Relaxed structures from a DFT study of these cases:
- a Si dangling bond (backed by two Si and one O) with P in place of the Si near the interface of Al2O3 on Si(001)
- a Si dangling bond (backed by two Si and one O) near the interface of Al2O3 on Si(001)

They can include metastable forms and reference structures, such as a clean host or a free molecule. Learned potentials proposed many of the starting structures, and made any amorphous part.

A periodic cell (Al54H3O93PSi103, charge -2), relaxed in r2SCAN:
254
Lattice="10.8885 0 0 0 10.8885 0 0.0498 0.3116 31.9149" pbc="T T T"
O 4.062 7.043 0.137
Si 0.175 5.516 0.342
Si 8.422 2.588 0.544
Si 5.102 5.833 0.55
Si 6.041 10.423 0.507
Si 7.773 8.745 0.641
Si 10.808 0.481 0.696
P 3.25 2.427 0.659
Si 3.084 8.24 0.696
Si 6.909 1.34 1.831
Si 4.061 4.122 1.849
Si 9.689 4.186 1.785
Si 6.84 6.922 1.827
Si 1.388 6.989 1.782
Si 1.632 1.583 1.915
Si 9.561 9.702 1.862
Si 4.347 9.667 1.994
Si 5.566 2.847 3.132
Si 8.287 5.554 3.121
Si 2.861 0.11 3.244
Si 0.11 2.852 3.231
Si 2.724 5.561 3.175
Si 0.08 8.322 3.184
Si 8.258 0.126 3.319
Si 5.58 8.232 3.344
Si 6.944 4.179 4.527
Si 9.604 6.936 4.538
Si 4.21 1.512 4.561
Si 9.658 1.49 4.617
Si 1.427 4.23 4.609
Si 4.138 6.865 4.582
Si 1.477 9.632 4.581
Si 6.924 9.62 4.672
Si 0.124 0.11 5.946
Si 2.823 2.853 5.931
Si 8.283 2.858 5.95
Si 5.551 5.524 5.902
Si 0.07 5.591 5.947
Si 2.806 8.25 5.946
Si 5.536 0.136 5.96
Si 8.287 8.262 5.987
Si 1.463 1.486 7.31
Si 6.911 1.495 7.319
Si 4.186 4.202 7.293
Si 9.62 4.218 7.323
Si 1.45 6.925 7.329
Si 6.883 6.899 7.303
Si 4.16 9.639 7.301
Si 9.65 9.652 7.315
Si 2.803 0.107 8.673
Si 8.279 0.122 8.672
Si 0.089 2.842 8.677
Si 5.53 2.857 8.666
Si 2.83 5.558 8.667
Si 8.25 5.564 8.682
Si 0.103 8.303 8.684
Si 5.529 8.281 8.665
Si 4.168 1.481 10.008
Si 1.455 4.206 10.024
Si 6.889 4.207 10.046
Si 9.608 6.96 10.025
Si 6.907 9.645 10.022
Si 9.613 1.487 10.069
Si 4.178 6.92 10.05
Si 1.437 9.656 10.071
Si 5.56 0.154 11.351
Si 2.793 2.82 11.37
Si 8.214 2.837 11.424
Si 0.085 5.594 11.351
Si 5.575 5.589 11.426
Si 2.801 8.276 11.405
Si 8.251 8.297 11.42
Si 0.068 0.119 11.457
Si 4.202 4.155 12.685
Si 9.574 4.274 12.694
Si 4.215 9.672 12.667
Si 1.439 1.501 12.795
Si 6.861 1.467 12.827
Si 1.416 6.917 12.767
Si 6.937 6.948 12.841
Si 9.553 9.666 12.837
Si 10.87 2.921 14.046
Si 2.855 5.5 13.996
Si 5.56 8.405 14.097
Si 2.886 10.981 14.059
Si 5.482 2.844 14.17
Si 8.305 5.553 14.217
Si 0.021 8.263 14.152
Si 8.176 11.019 14.27
Si 4.178 6.955 15.256
Si 1.462 4.181 15.351
Si 1.462 9.664 15.361
Si 9.518 1.644 15.52
Si 6.863 4.179 15.54
Si 4.112 1.47 15.571
Si 9.617 6.94 15.669
Si 6.779 9.68 15.721
Si 0.48 0.592 16.41
Si 2.164 2.284 16.584
Si 5.715 5.888 16.644
Si 2.696 8.128 16.607
Si 0.533 5.802 16.733
Si 7.99 8.096 17.02
Si 5.592 0.433 17.117
Si 7.978 2.712 17.063
O 1.593 7.007 17.142
O 6.873 6.897 17.28
O 6.969 1.38 17.529
H 0.158 0.306 17.838
H 4.934 5.335 17.767
O 3.604 8.712 17.795
O 2.165 2.368 18.246
O 0.428 5.04 18.174
O 8.537 8.751 18.383
O 8.331 3.333 18.489
O 5.173 0.395 18.752
Al 1.596 0.865 19.294
Al 0.99 3.645 19.272
O 1.498 10.04 19.282
Al 7.007 0.879 19.441
Al 3.735 8.26 19.457
O 8.767 0.599 19.614
O 5.434 7.607 19.602
O 0.316 2.049 19.702
O 2.428 4.672 19.654
O 5.333 4.725 19.837
Al 1.13 6.066 19.752
O 7.907 5.587 19.881
Al 8.64 9.605 19.938
O 2.24 7.481 19.994
Al 6.241 6.134 20.067
O 10.679 7.238 20.085
Al 7.687 3.756 20.179
O 6.585 2.315 20.32
O 6.904 10.131 20.296
Al 4.399 0.223 20.45
Al 0.851 8.798 20.364
O 2.854 1.068 20.538
O 0.128 4.739 20.518
Al 3.85 4.435 20.621
Al 9.815 1.566 20.659
Al 9.149 6.57 20.734
O 4.274 9.406 20.695
O 10.165 9.642 20.803
Al 6.014 8.7 20.977
O 8.099 8.078 21.09
O 9.086 3.102 21.199
O 4.105 3.028 21.658
O 6.109 6.63 21.799
O 5.261 0.733 21.911
O 3.41 5.523 22.032
O 10.577 0.911 22.079
Al 2.689 1.993 22.054
Al 5.841 2.518 22.096
O 6.94 4.062 22.063
O 1.357 9.217 22.122
O 1.476 3.287 22.233
Al 10.523 4.379 22.173
O 9.1 5.646 22.271
Al 10.595 10.012 22.535
O 6.208 9.143 22.731
Al 4.667 6.473 22.779
O 7.384 1.672 22.912
Al 8.194 8.423 22.897
Al 6.68 10.935 22.904
Al 8.337 3.129 23.004
Al 2.187 4.693 23.024
O 0.728 5.642 23.065
Al 7.228 5.565 23.135
O 9.985 8.29 23.185
O 8.358 10.205 23.218
O 2.049 0.998 23.334
O 3.969 7.962 23.253
Al 2.415 8.76 23.413
O 10.083 3.134 23.496
Al 0.309 1.689 23.651
O 5.343 2.772 23.981
O 5.489 5.557 23.995
Al 10.887 6.99 23.987
O 7.628 7.152 23.981
O 7.957 4.345 24.345
Al 4.959 9.212 24.256
O 10.679 10.817 24.275
O 2.983 4.066 24.431
O 5.78 10.837 24.501
O 1.453 7.865 24.6
O 3.219 9.844 24.59
Al 4.737 4.218 24.763
Al 9.055 10.506 24.849
Al 2.192 0.445 25.091
Al 5.123 1.444 25.087
O 1.009 1.997 25.39
O 10.217 6.154 25.372
O 3.478 1.556 25.577
Al 8.832 5.089 25.649
O 5.614 8.279 25.628
Al 7.322 7.704 25.675
O 8.483 9.073 25.686
Al 2.282 3.144 25.915
O 8.485 0.66 26.159
Al 1.916 8.399 26.27
O 1.466 10.202 26.443
O 4.487 4.44 26.52
O 1.774 4.924 26.484
O 7.666 6.125 26.472
O 5.866 2.065 26.58
O 3.376 7.411 26.834
O 9.841 4.275 26.883
Al 0.259 5.717 26.959
Al 7.342 1.425 27.22
Al 3.252 5.644 27.165
O 0.672 7.527 27.172
Al 5.091 8.127 27.424
Al 8.177 9.789 27.36
O 2.86 2.824 27.611
O 7.157 8.335 27.619
Al 4.699 2.898 27.698
Al 0.438 10.924 27.759
O 9.909 9.801 27.9
Al 9.676 3.046 28.093
O 7.961 2.684 28.233
Al 7.52 6.651 28.198
O 7.028 10.921 28.225
O 5.602 6.605 28.328
O 10.591 1.563 28.393
O 4.634 9.483 28.353
Al 10.567 8.204 28.477
O 9.276 7.062 28.622
O 0.435 5.445 28.776
O 4.459 1.414 28.868
O 1.842 11.082 28.918
Al 2.716 1.728 28.974
O 5.573 3.83 28.958
O 3.228 5.316 28.969
Al 5.417 10.789 29.139
O 7.911 5.25 29.263
Al 4.947 5.428 29.451
Al 7.232 3.677 29.564
Al 9.688 5.559 29.662
O 9.938 3.617 29.753
Al 1.713 4.68 29.76
O 0.613 8.719 29.777
O 1.641 2.846 29.895
Al 10.897 2.143 30.21
Al 1.502 10.027 30.333
O 5.755 10.851 30.848
O 0.503 0.484 31.046
O 5.576 5.544 31.033
O 7.568 3.173 31.163
O 9.933 6.261 31.238
H 8.234 8.698 31.166
O 1.425 5.169 31.391
O 2.699 9.565 31.437
O 9.842 1.988 31.881

A periodic cell (Al54H3O93PSi103, charge -1, net moment 1 μB), relaxed in r2SCAN:
254
Lattice="10.8885 0 0 0 10.8885 0 0.0498 0.3116 31.9149" pbc="T T T"
O 4.058 7.047 0.14
Si 0.207 5.48 0.338
Si 8.424 2.589 0.529
Si 5.112 5.851 0.535
Si 6.045 10.418 0.49
Si 7.773 8.742 0.625
Si 10.782 0.455 0.67
P 3.167 2.506 0.7
Si 3.077 8.247 0.69
Si 6.916 1.335 1.82
Si 9.685 4.184 1.778
Si 6.839 6.932 1.823
Si 1.388 6.985 1.771
Si 4.066 4.187 1.9
Si 9.546 9.695 1.86
Si 1.55 1.569 1.96
Si 4.352 9.662 1.986
Si 5.566 2.822 3.14
Si 8.285 5.561 3.109
Si 2.884 0.114 3.247
Si 2.7 5.591 3.213
Si 0.07 8.316 3.17
Si 8.249 0.124 3.321
Si 0.075 2.874 3.269
Si 5.579 8.237 3.347
Si 6.925 4.202 4.511
Si 9.595 6.942 4.539
Si 4.204 1.517 4.585
Si 9.629 1.492 4.63
Si 1.415 4.239 4.631
Si 4.13 6.891 4.596
Si 1.455 9.647 4.56
Si 6.918 9.624 4.678
Si 0.111 0.119 5.946
Si 2.812 2.862 5.945
Si 8.25 2.867 5.947
Si 5.536 5.537 5.906
Si 2.793 8.28 5.944
Si 5.532 0.136 5.974
Si 0.055 5.603 5.958
Si 8.28 8.268 5.99
Si 1.451 1.49 7.315
Si 6.897 1.504 7.328
Si 4.178 4.212 7.299
Si 9.597 4.229 7.322
Si 1.436 6.945 7.328
Si 6.875 6.907 7.308
Si 4.148 9.649 7.312
Si 9.642 9.657 7.318
Si 2.791 0.117 8.681
Si 8.272 0.13 8.674
Si 0.071 2.85 8.672
Si 5.519 2.866 8.675
Si 2.819 5.573 8.664
Si 8.237 5.573 8.69
Si 0.092 8.313 8.691
Si 5.518 8.287 8.669
Si 4.156 1.491 10.013
Si 1.44 4.217 10.016
Si 9.597 6.968 10.03
Si 6.898 9.653 10.023
Si 9.604 1.494 10.072
Si 6.879 4.215 10.052
Si 4.167 6.927 10.054
Si 1.427 9.663 10.077
Si 5.551 0.162 11.353
Si 2.78 2.831 11.37
Si 8.205 2.843 11.428
Si 0.075 5.601 11.353
Si 5.565 5.596 11.43
Si 2.792 8.282 11.409
Si 8.241 8.305 11.423
Si 0.059 0.127 11.461
Si 4.191 4.161 12.686
Si 9.567 4.28 12.695
Si 4.208 9.678 12.668
Si 1.431 1.509 12.797
Si 6.853 1.471 12.83
Si 1.407 6.922 12.77
Si 6.929 6.955 12.844
Si 9.545 9.672 12.84
Si 10.862 2.927 14.048
Si 2.846 5.506 13.998
Si 5.552 8.411 14.098
Si 2.879 10.987 14.059
Si 5.473 2.849 14.171
Si 8.296 5.558 14.219
Si 10.902 8.268 14.155
Si 8.168 11.022 14.272
Si 4.171 6.959 15.256
Si 1.457 4.184 15.352
Si 1.457 9.669 15.361
Si 9.512 1.648 15.518
Si 6.856 4.183 15.541
Si 4.108 1.473 15.572
Si 9.611 6.942 15.67
Si 6.772 9.683 15.722
Si 0.472 0.595 16.412
Si 2.159 2.286 16.583
Si 5.708 5.89 16.645
Si 2.693 8.132 16.609
Si 0.53 5.805 16.736
Si 7.984 8.097 17.021
Si 5.591 0.435 17.118
Si 7.974 2.713 17.063
O 1.587 7.013 17.137
O 6.867 6.898 17.279
O 6.968 1.382 17.524
H 0.146 0.307 17.837
H 4.922 5.336 17.765
O 3.608 8.712 17.793
O 2.168 2.367 18.243
O 0.431 5.04 18.173
O 8.534 8.753 18.38
O 8.331 3.334 18.486
O 5.176 0.393 18.752
Al 1.601 0.865 19.294
Al 0.993 3.645 19.272
O 1.5 10.04 19.273
Al 7.012 0.878 19.441
Al 3.741 8.258 19.456
O 8.772 0.599 19.61
O 5.44 7.606 19.603
O 0.321 2.048 19.7
O 2.432 4.67 19.652
O 5.341 4.724 19.832
Al 1.136 6.066 19.754
O 7.914 5.586 19.879
Al 8.644 9.605 19.936
O 2.245 7.481 19.99
Al 6.249 6.134 20.066
O 10.685 7.238 20.082
Al 7.69 3.756 20.179
O 6.59 2.313 20.32
O 6.909 10.134 20.3
Al 0.857 8.797 20.358
Al 4.404 0.221 20.451
O 2.859 1.066 20.537
O 0.134 4.739 20.519
Al 3.857 4.434 20.616
Al 9.82 1.564 20.657
Al 9.156 6.569 20.731
O 4.278 9.404 20.695
O 10.171 9.642 20.8
Al 6.019 8.701 20.975
O 8.104 8.077 21.087
O 9.091 3.101 21.199
O 4.111 3.029 21.656
O 6.118 6.623 21.8
O 5.263 0.732 21.914
O 3.415 5.52 22.03
O 10.584 0.91 22.078
Al 2.696 1.992 22.051
Al 5.846 2.516 22.093
O 6.945 4.059 22.063
O 1.366 9.216 22.118
O 1.477 3.28 22.237
Al 10.524 4.375 22.172
O 9.104 5.647 22.272
Al 10.606 10.01 22.53
O 6.213 9.139 22.731
Al 4.674 6.468 22.777
O 7.388 1.669 22.915
Al 8.202 8.42 22.891
Al 6.685 10.933 22.902
Al 8.341 3.126 23.003
Al 2.191 4.689 23.02
O 0.733 5.638 23.064
Al 7.234 5.565 23.13
O 9.993 8.291 23.183
O 8.36 10.201 23.222
O 2.06 0.998 23.335
O 3.978 7.957 23.255
Al 2.425 8.756 23.406
O 10.086 3.132 23.5
Al 0.316 1.689 23.644
O 5.345 2.769 23.981
O 5.495 5.558 23.999
Al 10.894 6.989 23.978
O 7.638 7.151 23.98
O 7.961 4.344 24.344
Al 4.97 9.206 24.253
O 10.689 10.815 24.273
O 2.986 4.065 24.432
O 5.788 10.833 24.503
O 1.461 7.86 24.595
O 3.228 9.838 24.591
Al 4.741 4.216 24.757
Al 9.066 10.497 24.845
Al 2.202 0.441 25.082
Al 5.127 1.439 25.082
O 1.012 1.989 25.395
O 10.227 6.16 25.372
O 3.484 1.554 25.588
Al 8.841 5.094 25.639
O 5.629 8.281 25.633
Al 7.335 7.702 25.669
O 8.502 9.065 25.694
Al 2.284 3.14 25.907
O 8.507 0.644 26.172
Al 1.93 8.395 26.259
O 1.474 10.196 26.432
O 4.49 4.43 26.521
O 1.78 4.921 26.484
O 7.678 6.126 26.473
O 5.873 2.057 26.579
O 3.389 7.405 26.832
O 9.848 4.285 26.885
Al 0.269 5.721 26.951
Al 7.35 1.416 27.212
Al 3.258 5.641 27.156
O 0.693 7.527 27.181
Al 5.104 8.122 27.42
Al 8.194 9.787 27.361
O 2.851 2.824 27.616
O 7.172 8.335 27.632
Al 4.698 2.891 27.685
Al 0.441 10.925 27.723
O 9.928 9.798 27.918
Al 9.688 3.043 28.075
O 7.978 2.674 28.225
Al 7.536 6.65 28.194
O 7.037 10.919 28.229
O 5.618 6.6 28.329
O 10.618 1.568 28.378
O 4.638 9.468 28.364
Al 10.584 8.197 28.486
O 9.294 7.051 28.625
O 0.452 5.432 28.779
O 4.458 1.402 28.86
Al 2.717 1.698 28.946
O 1.833 11.057 28.909
O 5.58 3.814 28.955
O 3.239 5.306 28.969
Al 5.425 10.782 29.124
O 7.92 5.244 29.268
Al 4.96 5.417 29.434
Al 7.243 3.666 29.544
Al 9.701 5.547 29.649
O 9.957 3.601 29.746
Al 1.727 4.66 29.744
O 0.61 8.671 29.82
O 1.681 2.814 29.934
Al 10.912 2.127 30.184
Al 1.496 10.002 30.318
O 5.746 10.862 30.842
O 0.496 0.468 31.036
O 5.557 5.523 31.034
O 7.567 3.17 31.153
O 9.975 6.226 31.233
H 8.234 8.695 31.151
O 1.462 5.09 31.413
O 2.694 9.584 31.445
O 9.838 1.979 31.881

A periodic cell (Al54H3O93PSi103), relaxed in r2SCAN:
254
Lattice="10.8885 0 0 0 10.8885 0 0.0498 0.3116 31.9149" pbc="T T T"
O 1.444 4.17 0.106
O 4.009 7.073 0.115
Si 8.363 2.576 0.548
Si 5.064 5.883 0.535
Si 5.995 10.419 0.489
P 2.602 3.072 0.599
Si 0.239 5.261 0.573
Si 7.723 8.751 0.643
Si 10.722 0.474 0.691
Si 3.027 8.243 0.721
Si 6.85 1.331 1.832
Si 1.367 6.955 1.819
Si 6.769 6.961 1.847
Si 9.533 4.163 1.894
Si 4 4.279 1.95
Si 9.492 9.709 1.877
Si 1.442 1.631 1.986
Si 4.297 9.679 1.996
Si 5.474 2.826 3.128
Si 2.831 0.171 3.224
Si 8.176 5.594 3.172
Si 0.013 8.315 3.172
Si 8.189 0.134 3.345
Si 2.682 5.645 3.315
Si 10.865 2.869 3.35
Si 5.521 8.27 3.377
Si 6.815 4.214 4.531
Si 1.397 9.684 4.539
Si 4.142 1.534 4.605
Si 9.537 6.96 4.566
Si 9.538 1.496 4.691
Si 1.359 4.253 4.663
Si 4.087 6.952 4.669
Si 6.865 9.642 4.708
Si 0.052 0.125 5.966
Si 5.475 0.156 5.994
Si 2.753 2.874 5.972
Si 8.159 2.89 5.974
Si 5.47 5.559 5.951
Si 10.886 5.621 5.984
Si 2.728 8.34 5.971
Si 8.228 8.284 6.018
Si 1.395 1.497 7.335
Si 4.114 4.226 7.33
Si 9.532 4.244 7.338
Si 6.829 6.919 7.337
Si 1.381 6.974 7.343
Si 4.094 9.68 7.342
Si 9.592 9.667 7.345
Si 6.83 1.52 7.36
Si 2.739 0.138 8.711
Si 8.221 0.146 8.692
Si 0.013 2.862 8.684
Si 5.46 2.883 8.704
Si 2.76 5.595 8.681
Si 8.189 5.587 8.718
Si 0.04 8.327 8.718
Si 5.466 8.303 8.686
Si 4.105 1.508 10.04
Si 1.385 4.231 10.029
Si 6.852 9.665 10.039
Si 9.558 1.504 10.09
Si 6.833 4.225 10.074
Si 4.121 6.938 10.07
Si 9.552 6.979 10.054
Si 1.382 9.674 10.1
Si 5.508 0.174 11.368
Si 2.728 2.847 11.385
Si 8.164 2.853 11.445
Si 0.029 5.611 11.374
Si 5.521 5.608 11.446
Si 2.749 8.29 11.426
Si 8.197 8.318 11.441
Si 10.905 0.137 11.479
Si 4.147 4.172 12.696
Si 9.528 4.286 12.714
Si 4.172 9.682 12.678
Si 1.392 1.517 12.812
Si 6.819 1.476 12.842
Si 1.368 6.928 12.788
Si 6.891 6.962 12.859
Si 9.508 9.676 12.857
Si 2.81 5.514 14.013
Si 10.832 2.937 14.064
Si 5.517 8.418 14.108
Si 2.843 10.986 14.065
Si 5.436 2.856 14.17
Si 8.261 5.567 14.235
Si 10.865 8.271 14.175
Si 8.139 0.141 14.285
Si 4.138 6.967 15.264
Si 1.433 4.186 15.371
Si 1.425 9.67 15.376
Si 9.489 1.653 15.528
Si 6.814 4.189 15.541
Si 4.091 1.464 15.565
Si 9.587 6.935 15.695
Si 6.755 9.674 15.727
Si 0.45 0.601 16.425
Si 2.153 2.278 16.576
Si 2.664 8.134 16.622
Si 5.672 5.895 16.651
Si 0.512 5.8 16.766
Si 7.945 2.725 17.048
Si 7.961 8.089 17.038
Si 5.584 0.424 17.103
O 1.565 7.013 17.173
O 6.84 6.89 17.302
O 6.958 1.378 17.516
H 4.873 5.353 17.768
O 3.597 8.717 17.794
H 0.137 0.313 17.853
O 2.204 2.351 18.24
O 0.431 5.03 18.211
O 8.51 8.745 18.405
O 8.281 3.349 18.475
O 5.188 0.369 18.741
Al 1.62 0.85 19.289
Al 1.076 3.624 19.251
O 1.515 10.025 19.276
Al 7.025 0.884 19.414
Al 3.746 8.269 19.454
O 8.787 0.61 19.603
O 2.521 4.671 19.58
O 5.448 7.624 19.588
O 0.35 2.051 19.682
Al 1.179 6.048 19.748
O 5.445 4.697 19.822
O 7.939 5.62 19.858
Al 8.654 9.636 19.938
Al 6.276 6.164 20.018
O 2.265 7.472 20.002
Al 7.631 3.782 20.147
O 10.707 7.206 20.09
O 6.588 2.293 20.32
O 6.913 10.164 20.325
Al 4.442 0.199 20.429
Al 0.873 8.78 20.353
O 2.898 1.045 20.515
Al 9.837 1.603 20.628
Al 3.925 4.427 20.565
O 0.306 4.678 20.582
Al 9.138 6.636 20.703
O 4.293 9.391 20.713
O 10.187 9.63 20.801
Al 6.038 8.702 20.98
O 8.098 8.112 21.09
O 9.08 3.137 21.16
O 4.149 3.035 21.622
O 6.121 6.632 21.772
O 5.236 0.729 21.933
O 10.626 0.933 22.042
O 3.426 5.497 21.993
Al 2.829 1.907 22.062
Al 5.863 2.5 22.067
O 6.942 4.061 22.053
Al 10.454 4.438 22.147
O 1.396 9.211 22.109
O 9.101 5.693 22.232
O 1.542 3.115 22.379
Al 10.66 10.036 22.514
Al 4.67 6.469 22.743
O 6.237 9.136 22.746
O 7.383 1.67 22.907
Al 8.226 8.447 22.893
Al 6.687 10.93 22.911
Al 8.341 3.12 22.971
Al 2.193 4.647 22.971
O 0.739 5.607 23.058
Al 7.242 5.578 23.097
O 10.016 8.304 23.177
O 2.192 0.89 23.333
O 4 7.963 23.263
O 8.374 10.22 23.251
O 10.086 3.171 23.445
Al 2.447 8.771 23.408
Al 0.444 1.808 23.51
Al 10.924 6.994 23.948
O 5.309 2.732 23.962
O 5.507 5.572 23.976
O 7.675 7.148 23.96
O 10.773 10.819 24.244
O 7.969 4.35 24.309
Al 5.002 9.177 24.28
O 3.013 4.135 24.425
O 5.758 10.827 24.505
O 1.484 7.845 24.576
Al 4.775 4.209 24.703
O 3.224 9.76 24.722
Al 9.157 10.488 24.838
Al 2.168 0.445 25.087
Al 5.099 1.424 25.087
O 1.06 2.059 25.295
O 10.271 6.161 25.358
Al 8.889 5.063 25.593
O 5.732 8.287 25.647
O 3.469 1.577 25.692
Al 7.422 7.68 25.651
O 8.575 9.05 25.699
Al 2.339 3.16 25.848
O 8.58 0.616 26.183
Al 2.022 8.445 26.199
O 1.461 10.226 26.439
O 4.521 4.352 26.479
O 7.745 6.1 26.452
O 5.899 2.023 26.558
O 1.87 4.911 26.555
O 9.893 4.225 26.809
O 3.492 7.441 26.754
Al 0.302 5.749 26.912
Al 3.416 5.708 27.053
Al 7.378 1.378 27.175
O 0.819 7.526 27.184
Al 5.207 8.114 27.417
Al 8.25 9.759 27.362
O 2.767 2.894 27.724
Al 4.751 2.87 27.673
O 7.274 8.294 27.679
Al 0.434 10.869 27.745
Al 9.694 2.983 27.994
O 9.96 9.732 27.953
O 7.982 2.656 28.173
Al 7.637 6.595 28.18
O 7.073 10.894 28.213
O 10.637 1.526 28.336
O 5.679 6.551 28.27
O 4.698 9.433 28.37
Al 10.662 8.142 28.485
O 9.456 6.898 28.55
O 0.533 5.233 28.677
O 4.458 1.361 28.772
Al 1.93 4.203 28.844
O 3.337 5.289 28.834
O 5.624 3.784 28.948
O 1.822 10.954 28.938
Al 2.731 1.555 28.957
Al 5.472 10.757 29.113
O 7.981 5.231 29.305
Al 5.018 5.402 29.414
Al 7.303 3.642 29.528
Al 9.839 5.412 29.626
O 9.921 3.519 29.683
O 1.668 2.715 29.876
O 0.572 8.604 29.891
Al 10.879 2.092 30.179
Al 1.418 9.959 30.381
O 5.71 10.906 30.834
O 0.428 0.459 31.044
O 5.523 5.547 31.038
O 7.541 3.157 31.15
O 10.348 5.977 31.182
H 8.189 8.681 31.174
O 2.628 9.612 31.509
O 9.795 2.001 31.889
